Relaxed structures: Pm-3m LaMg(111) on Fm-3m HfO2(111)

4 cells of LaMg(111) on 9 of HfO2(111), with [01-1] along [10-1]; the film is strained by −4.7% and −4.7% in the plane and +2.5% along its normal. The learned potential PET-MAD placed the film on the substrate, for up to three pairs of terminations. DFT then relaxed up to 6 Å on each side of the interface, with the rest of the substrate held and the rest of the film rigid, and the same atoms of each slab alone.

The interface (63 Hf, 24 La, 24 Mg and 126 O atoms), relaxed in r2SCAN+rVV10:
237
Lattice="10.6871 0 0 -5.3435 9.2553 0 0 0 48" pbc="T T F"
O 0.002 2.056 7.203
O 3.564 2.056 7.203
O 7.127 2.056 7.203
O -1.779 5.141 7.203
O 1.783 5.141 7.203
O 5.346 5.141 7.203
O -3.56 8.227 7.203
O 0.002 8.227 7.203
O 3.564 8.227 7.203
Hf 1.778 3.079 8.001
Hf 5.341 3.079 8.001
Hf 8.903 3.079 8.001
Hf -0.003 6.164 8.001
Hf 3.559 6.164 8.001
Hf 7.122 6.164 8.001
Hf -1.784 9.249 8.001
Hf 1.778 9.249 8.001
Hf 5.341 9.249 8.001
O 1.782 1.027 8.734
O 5.345 1.027 8.734
O 8.907 1.027 8.734
O 0.001 4.112 8.734
O 3.563 4.112 8.734
O 7.126 4.112 8.734
O -1.78 7.197 8.734
O 1.782 7.197 8.734
O 5.345 7.197 8.734
O -1.781 3.083 10.135
O 1.781 3.083 10.135
O 5.344 3.083 10.135
O -3.562 6.168 10.135
O 0 6.168 10.135
O 3.562 6.168 10.135
O -5.343 9.254 10.135
O -1.781 9.254 10.135
O 1.781 9.254 10.135
Hf 1.775 1.026 10.877
Hf 5.337 1.026 10.877
Hf 8.9 1.026 10.877
Hf -0.006 4.111 10.877
Hf 3.556 4.111 10.877
Hf 7.119 4.111 10.877
Hf -1.787 7.197 10.877
Hf 1.775 7.197 10.877
Hf 5.337 7.197 10.877
O 0 2.055 11.605
O 3.562 2.055 11.605
O 7.124 2.055 11.605
O -1.782 5.14 11.605
O 1.781 5.14 11.605
O 5.343 5.14 11.605
O -3.563 8.225 11.605
O 0 8.225 11.605
O 3.562 8.225 11.605
O 1.781 1.028 13.072
O 5.343 1.028 13.072
O 8.906 1.028 13.072
O 0 4.114 13.072
O 3.562 4.114 13.072
O 7.125 4.114 13.072
O -1.781 7.199 13.072
O 1.781 7.199 13.072
O 5.344 7.199 13.072
Hf 0 2.057 13.8
Hf 3.562 2.057 13.8
Hf 7.125 2.057 13.8
Hf -1.781 5.142 13.8
Hf 1.781 5.142 13.8
Hf 5.343 5.142 13.8
Hf -3.562 8.227 13.8
Hf 0 8.227 13.8
Hf 3.562 8.227 13.8
O 0 0 14.527
O 3.562 0 14.527
O 7.125 0 14.527
O -1.781 3.085 14.527
O 1.781 3.085 14.527
O 5.343 3.085 14.527
O -3.562 6.17 14.527
O 0 6.17 14.527
O 3.562 6.17 14.527
O 0 2.057 15.981
O 3.562 2.057 15.981
O 7.125 2.057 15.981
O -1.781 5.142 15.981
O 1.781 5.142 15.981
O 5.343 5.142 15.981
O -3.562 8.227 15.981
O 0 8.227 15.981
O 3.562 8.227 15.981
Hf 0 0 16.708
Hf 3.562 0 16.708
Hf 7.125 0 16.708
Hf -1.781 3.085 16.708
Hf 1.781 3.085 16.708
Hf 5.343 3.085 16.708
Hf -3.562 6.17 16.708
Hf 0 6.17 16.708
Hf 3.562 6.17 16.708
O 1.781 1.028 17.436
O 5.343 1.028 17.436
O 8.906 1.028 17.436
O 0 4.114 17.436
O 3.562 4.114 17.436
O 7.125 4.114 17.436
O -1.781 7.199 17.436
O 1.781 7.199 17.436
O 5.344 7.199 17.436
O 0 0 18.89
O 3.562 0 18.89
O 7.125 0 18.89
O -1.781 3.085 18.89
O 1.781 3.085 18.89
O 5.343 3.085 18.89
O -3.562 6.17 18.89
O 0 6.17 18.89
O 3.562 6.17 18.89
Hf 1.781 1.028 19.617
Hf 5.343 1.028 19.617
Hf 8.906 1.028 19.617
Hf 0 4.114 19.617
Hf 3.562 4.114 19.617
Hf 7.125 4.114 19.617
Hf -1.781 7.199 19.617
Hf 1.781 7.199 19.617
Hf 5.344 7.199 19.617
O 0 2.057 20.344
O 3.562 2.057 20.344
O 7.125 2.057 20.344
O -1.781 5.142 20.344
O 1.781 5.142 20.344
O 5.343 5.142 20.344
O -3.562 8.227 20.344
O 0 8.227 20.344
O 3.562 8.227 20.344
O -0.03 4.087 21.742
O 3.594 4.088 21.745
O 1.782 1.041 21.831
O 7.123 4.071 21.819
O -1.792 7.199 21.801
O 1.78 7.207 21.783
O 5.355 7.198 21.803
O 5.405 1.076 21.873
O 8.844 1.075 21.873
Hf 7.124 2.074 22.493
Hf 1.781 5.119 22.524
Hf -1.764 5.172 22.514
Hf 5.326 5.171 22.521
Hf -3.562 8.247 22.5
Hf 0.037 2.102 22.565
Hf 3.525 2.104 22.569
Hf -0.004 8.156 22.568
Hf 3.567 8.155 22.57
O 3.605 0.001 23.217
O 10.645 -0.001 23.217
O 1.781 3.16 23.22
O 0.006 6.08 23.223
O 3.555 6.082 23.222
O 7.127 6.156 23.288
O -1.684 3.245 23.386
O 5.246 3.241 23.394
O 1.781 9.084 23.391
O 7.13 2.055 24.529
O -3.563 8.306 24.613
O 0.1 1.979 24.706
O 3.454 1.974 24.711
O -0.189 8.05 24.759
O 3.749 8.054 24.764
O 1.781 5.17 24.897
O -1.874 5.35 25.045
O 5.434 5.355 25.04
Hf 3.626 0.027 25.375
Hf 7.131 0.039 25.421
Hf 10.628 0.032 25.377
Hf 5.38 3.061 25.447
Hf 8.876 3.067 25.436
Hf -3.563 6.44 25.493
Hf 0.077 6.093 25.628
Hf 3.484 6.089 25.639
Hf 1.782 2.971 25.736
O 5.421 1.028 26.127
O 8.833 1.033 26.143
O -0.077 3.963 26.138
O 3.643 3.965 26.141
O 1.779 7.381 26.194
O 1.768 0.961 26.467
O 7.129 3.534 26.507
O -2.147 7.664 26.658
O 5.711 7.672 26.665
Mg -3.549 8.654 27.791
Mg 0.096 4.291 28.139
Mg 3.5 4.248 28.158
Mg 1.762 7.12 28.192
La 7.153 2.557 28.709
La -1.337 6.931 29.081
La 4.872 6.967 29.06
La 1.73 1.959 29.482
Mg 4.649 0.705 30.183
Mg 9.546 0.653 30.34
Mg 1.79 5.304 30.497
Mg 7.088 5.22 30.663
La -3.572 8.507 31.237
La -0.867 3.665 31.545
La 4.373 3.643 31.58
La 1.702 8.328 31.577
Mg 7.097 2.193 32.435
Mg -0.998 6.778 32.606
Mg 4.457 6.795 32.552
Mg 1.735 2.175 32.834
La 4.415 0.624 33.877
La 9.759 0.624 33.877
La 1.744 5.252 33.877
La 7.087 5.252 33.877
Mg -0.928 3.709 35.049
Mg 4.415 3.709 35.049
Mg -3.6 8.337 35.049
Mg 1.744 8.337 35.049
La 1.746 2.166 36.132
La 7.089 2.166 36.132
La -0.926 6.794 36.132
La 4.417 6.794 36.132
Mg 4.421 0.621 37.438
Mg 9.764 0.621 37.438
Mg 1.749 5.249 37.438
Mg 7.093 5.249 37.438
La -0.922 3.703 38.594
La 4.422 3.703 38.594
La -3.593 8.33 38.594
La 1.75 8.33 38.594
Mg 1.754 2.158 39.51
Mg 7.097 2.158 39.51
Mg -0.918 6.785 39.51
Mg 4.426 6.785 39.51
La 4.428 0.614 40.799
La 9.771 0.614 40.799
La 1.756 5.241 40.799
La 7.1 5.241 40.799

The strained slab of Pm-3m LaMg(111) alone (24 La and 24 Mg atoms), relaxed in r2SCAN+rVV10:
48
Lattice="10.6871 0 0 -5.3435 9.2553 0 0 0 25.92" pbc="T T F"
Mg 3.777 3.125 6.482
Mg -0.204 3.17 6.486
Mg -3.562 8.979 6.489
Mg 1.794 8.175 6.997
La 7.12 2.382 7.525
La 4.793 6.429 7.514
La -1.216 6.469 7.518
Mg 4.621 0.374 8.492
Mg 9.644 0.368 8.48
Mg 1.783 5.285 8.496
La 1.786 2.013 8.559
Mg 7.148 5.091 9.302
La -0.729 3.459 10
La 4.318 3.465 9.964
La -3.552 8.352 9.966
La 1.786 8.19 10.087
Mg 7.123 2.099 11.037
Mg -0.96 6.604 11.027
Mg 4.524 6.603 11.037
Mg 1.793 2.013 11.602
La 4.462 0.472 12.382
La 9.806 0.472 12.382
La 1.79 5.099 12.382
La 7.134 5.099 12.382
Mg -0.881 3.557 13.554
Mg 4.462 3.557 13.554
Mg -3.553 8.184 13.554
Mg 1.79 8.184 13.554
La 1.792 2.014 14.637
La 7.136 2.014 14.637
La -0.88 6.642 14.637
La 4.464 6.642 14.637
Mg 4.468 0.469 15.943
Mg 9.811 0.469 15.943
Mg 1.796 5.097 15.943
Mg 7.139 5.097 15.943
La -0.875 3.55 17.1
La 4.468 3.55 17.1
La -3.547 8.178 17.1
La 1.797 8.178 17.1
Mg 1.8 2.006 18.015
Mg 7.144 2.006 18.015
Mg -0.871 6.633 18.015
Mg 4.472 6.633 18.015
La 4.475 0.462 19.305
La 9.818 0.462 19.305
La 1.803 5.089 19.305
La 7.146 5.089 19.305

The interface (63 Hf, 24 La, 24 Mg and 126 O atoms), relaxed in r2SCAN+rVV10:
237
Lattice="10.6871 0 0 -5.3435 9.2553 0 0 0 48" pbc="T T F"
O 0.002 2.056 6.956
O 3.564 2.056 6.956
O 7.127 2.056 6.956
O -1.779 5.141 6.956
O 1.783 5.141 6.956
O 5.346 5.141 6.956
O -3.56 8.227 6.956
O 0.002 8.227 6.956
O 3.564 8.227 6.956
Hf 1.778 3.079 7.754
Hf 5.341 3.079 7.754
Hf 8.903 3.079 7.754
Hf -0.003 6.164 7.754
Hf 3.559 6.164 7.754
Hf 7.122 6.164 7.754
Hf -1.784 9.249 7.754
Hf 1.778 9.249 7.754
Hf 5.341 9.249 7.754
O 1.782 1.027 8.487
O 5.345 1.027 8.487
O 8.907 1.027 8.487
O 0.001 4.112 8.487
O 3.563 4.112 8.487
O 7.126 4.112 8.487
O -1.78 7.197 8.487
O 1.782 7.197 8.487
O 5.345 7.197 8.487
O -1.781 3.083 9.888
O 1.781 3.083 9.888
O 5.344 3.083 9.888
O -3.562 6.168 9.888
O 0 6.168 9.888
O 3.562 6.168 9.888
O -5.343 9.254 9.888
O -1.781 9.254 9.888
O 1.781 9.254 9.888
Hf 1.775 1.026 10.63
Hf 5.337 1.026 10.63
Hf 8.9 1.026 10.63
Hf -0.006 4.111 10.63
Hf 3.556 4.111 10.63
Hf 7.119 4.111 10.63
Hf -1.787 7.197 10.63
Hf 1.775 7.197 10.63
Hf 5.337 7.197 10.63
O 0 2.055 11.358
O 3.562 2.055 11.358
O 7.124 2.055 11.358
O -1.782 5.14 11.358
O 1.781 5.14 11.358
O 5.343 5.14 11.358
O -3.563 8.225 11.358
O 0 8.225 11.358
O 3.562 8.225 11.358
O 1.781 1.028 12.826
O 5.343 1.028 12.826
O 8.906 1.028 12.826
O 0 4.114 12.826
O 3.562 4.114 12.826
O 7.125 4.114 12.826
O -1.781 7.199 12.826
O 1.781 7.199 12.826
O 5.344 7.199 12.826
Hf 0 2.057 13.553
Hf 3.562 2.057 13.553
Hf 7.125 2.057 13.553
Hf -1.781 5.142 13.553
Hf 1.781 5.142 13.553
Hf 5.343 5.142 13.553
Hf -3.562 8.227 13.553
Hf 0 8.227 13.553
Hf 3.562 8.227 13.553
O 0 0 14.28
O 3.562 0 14.28
O 7.125 0 14.28
O -1.781 3.085 14.28
O 1.781 3.085 14.28
O 5.343 3.085 14.28
O -3.562 6.17 14.28
O 0 6.17 14.28
O 3.562 6.17 14.28
O 0 2.057 15.734
O 3.562 2.057 15.734
O 7.125 2.057 15.734
O -1.781 5.142 15.734
O 1.781 5.142 15.734
O 5.343 5.142 15.734
O -3.562 8.227 15.734
O 0 8.227 15.734
O 3.562 8.227 15.734
Hf 0 0 16.462
Hf 3.562 0 16.462
Hf 7.125 0 16.462
Hf -1.781 3.085 16.462
Hf 1.781 3.085 16.462
Hf 5.343 3.085 16.462
Hf -3.562 6.17 16.462
Hf 0 6.17 16.462
Hf 3.562 6.17 16.462
O 1.781 1.028 17.189
O 5.343 1.028 17.189
O 8.906 1.028 17.189
O 0 4.114 17.189
O 3.562 4.114 17.189
O 7.125 4.114 17.189
O -1.781 7.199 17.189
O 1.781 7.199 17.189
O 5.344 7.199 17.189
O 0 0 18.643
O 3.562 0 18.643
O 7.125 0 18.643
O -1.781 3.085 18.643
O 1.781 3.085 18.643
O 5.343 3.085 18.643
O -3.562 6.17 18.643
O 0 6.17 18.643
O 3.562 6.17 18.643
Hf 1.781 1.028 19.37
Hf 5.343 1.028 19.37
Hf 8.906 1.028 19.37
Hf 0 4.114 19.37
Hf 3.562 4.114 19.37
Hf 7.125 4.114 19.37
Hf -1.781 7.199 19.37
Hf 1.781 7.199 19.37
Hf 5.344 7.199 19.37
O 0 2.057 20.097
O 3.562 2.057 20.097
O 7.125 2.057 20.097
O -1.781 5.142 20.097
O 1.781 5.142 20.097
O 5.343 5.142 20.097
O -3.562 8.227 20.097
O 0 8.227 20.097
O 3.562 8.227 20.097
O 5.356 1.037 21.516
O 3.531 4.127 21.451
O 7.155 4.055 21.524
O 1.728 1.045 21.606
O 8.929 1.032 21.61
O 0.006 3.974 21.607
O 1.954 7.244 21.629
O 5.316 7.218 21.575
O -1.895 7.263 21.629
Hf 3.571 2.096 22.235
Hf 5.351 5.047 22.215
Hf -0.012 2.056 22.314
Hf 7.022 2.109 22.33
Hf -1.737 5.174 22.318
Hf 1.809 5.182 22.312
Hf -3.602 8.218 22.279
Hf -0.035 8.217 22.327
Hf 3.573 8.261 22.306
O 0.051 6.171 22.485
O 5.243 3.081 22.974
O 7.088 0.096 23.086
O 3.611 0.18 23.071
O 1.936 3.218 23.144
O 7.004 5.989 23.051
O 5.313 9.231 23.11
O 8.856 3.079 23.163
O 3.731 5.915 23.187
O -1.565 5.512 24.331
O -3.417 8.08 24.297
O -0.12 8.018 24.373
O 0.177 2.063 24.511
O 3.439 8.03 24.487
O 1.664 5.397 24.597
O 6.939 2.205 24.699
O 3.388 2.04 24.931
O 5.511 4.878 24.921
Hf 5.304 9.211 25.149
Hf 7.106 0.02 25.151
Hf 8.937 2.959 25.211
Hf 1.688 3.393 25.233
Hf -3.416 6.076 25.163
Hf -1.88 9.181 25.198
Hf 3.864 6.078 25.273
Hf -0.016 6.292 25.641
Hf 5.135 2.863 25.695
O 8.923 0.961 25.764
O 5.486 7.245 25.939
O -0.116 4.126 26.041
O 5.297 0.736 26.064
O 1.622 0.384 26.23
O 3.389 4.245 26.172
O 7.842 4.346 26.225
O -1.906 7.284 26.283
O 1.411 7.672 26.351
La -3.991 8.224 28.148
La -1.586 4.663 28.238
La 0.31 8.702 28.243
La 3.451 4.21 28.646
Mg 6.345 2.76 29.019
Mg 0.774 2.3 29.324
Mg 3.473 7.52 29.331
Mg -1.78 7.241 30.234
La 1.034 5.505 30.481
La 3.655 1.26 30.653
La 5.97 5.783 30.682
La 8.753 1.192 30.78
Mg -4.387 8.872 31.69
Mg -1.845 4.391 31.812
Mg 0.773 8.616 31.795
Mg 3.52 4.19 32.12
La 6.238 2.597 32.84
La 0.787 2.679 32.922
La 3.572 7.332 32.949
La -1.847 7.319 33.246
Mg 3.518 1.13 34.167
Mg 8.862 1.13 34.167
Mg 0.847 5.758 34.167
Mg 6.19 5.758 34.167
La -1.825 4.215 35.339
La 3.518 4.215 35.339
La -4.497 8.843 35.339
La 0.846 8.843 35.339
Mg 0.85 2.672 36.445
Mg 6.193 2.672 36.445
Mg -1.822 7.3 36.445
Mg 3.521 7.3 36.445
La 3.521 1.125 37.627
La 8.865 1.125 37.627
La 0.849 5.753 37.627
La 6.193 5.753 37.627
Mg -1.814 4.206 38.937
Mg 3.529 4.206 38.937
Mg -4.486 8.833 38.937
Mg 0.857 8.833 38.937
La 0.859 2.664 39.876
La 6.203 2.664 39.876
La -1.812 7.292 39.876
La 3.531 7.292 39.876
Mg 3.532 1.124 40.847
Mg 8.876 1.124 40.847
Mg 0.86 5.752 40.847
Mg 6.204 5.752 40.847

The strained slab of Pm-3m LaMg(111) alone (24 La and 24 Mg atoms), relaxed in r2SCAN+rVV10:
48
Lattice="10.6871 0 0 -5.3435 9.2553 0 0 0 25.6" pbc="T T F"
La 3.778 3.945 6.575
La -1.985 4.133 6.581
La -4.262 8.66 6.592
La 0.71 8.914 6.601
Mg 0.86 2.606 7.65
Mg 3.507 7.198 7.552
Mg -1.716 7.12 7.944
Mg 6.294 2.547 8.072
La 3.495 1.018 8.816
La 9.008 0.938 8.891
La 0.987 5.617 8.946
La 6.148 5.728 8.863
Mg -1.83 4.111 9.933
Mg 3.639 4.03 10.038
Mg 0.859 8.78 9.973
Mg -4.374 8.715 10.08
La 0.884 2.581 11.146
La 3.562 7.178 11.119
La 6.287 2.548 11.301
La -1.729 7.15 11.251
Mg 3.581 1.013 12.341
Mg 8.925 1.013 12.341
Mg 0.91 5.641 12.341
Mg 6.253 5.641 12.341
La -1.762 4.098 13.513
La 3.581 4.098 13.513
La -4.434 8.726 13.513
La 0.91 8.726 13.513
Mg 0.913 2.556 14.619
Mg 6.256 2.556 14.619
Mg -1.759 7.183 14.619
Mg 3.584 7.183 14.619
La 3.584 1.008 15.801
La 8.928 1.008 15.801
La 0.913 5.636 15.801
La 6.256 5.636 15.801
Mg -1.751 4.089 17.11
Mg 3.592 4.089 17.11
Mg -4.423 8.716 17.11
Mg 0.92 8.716 17.11
La 0.923 2.547 18.05
La 6.266 2.547 18.05
La -1.749 7.175 18.05
La 3.594 7.175 18.05
Mg 3.595 1.007 19.021
Mg 8.939 1.007 19.021
Mg 0.924 5.635 19.021
Mg 6.267 5.635 19.021
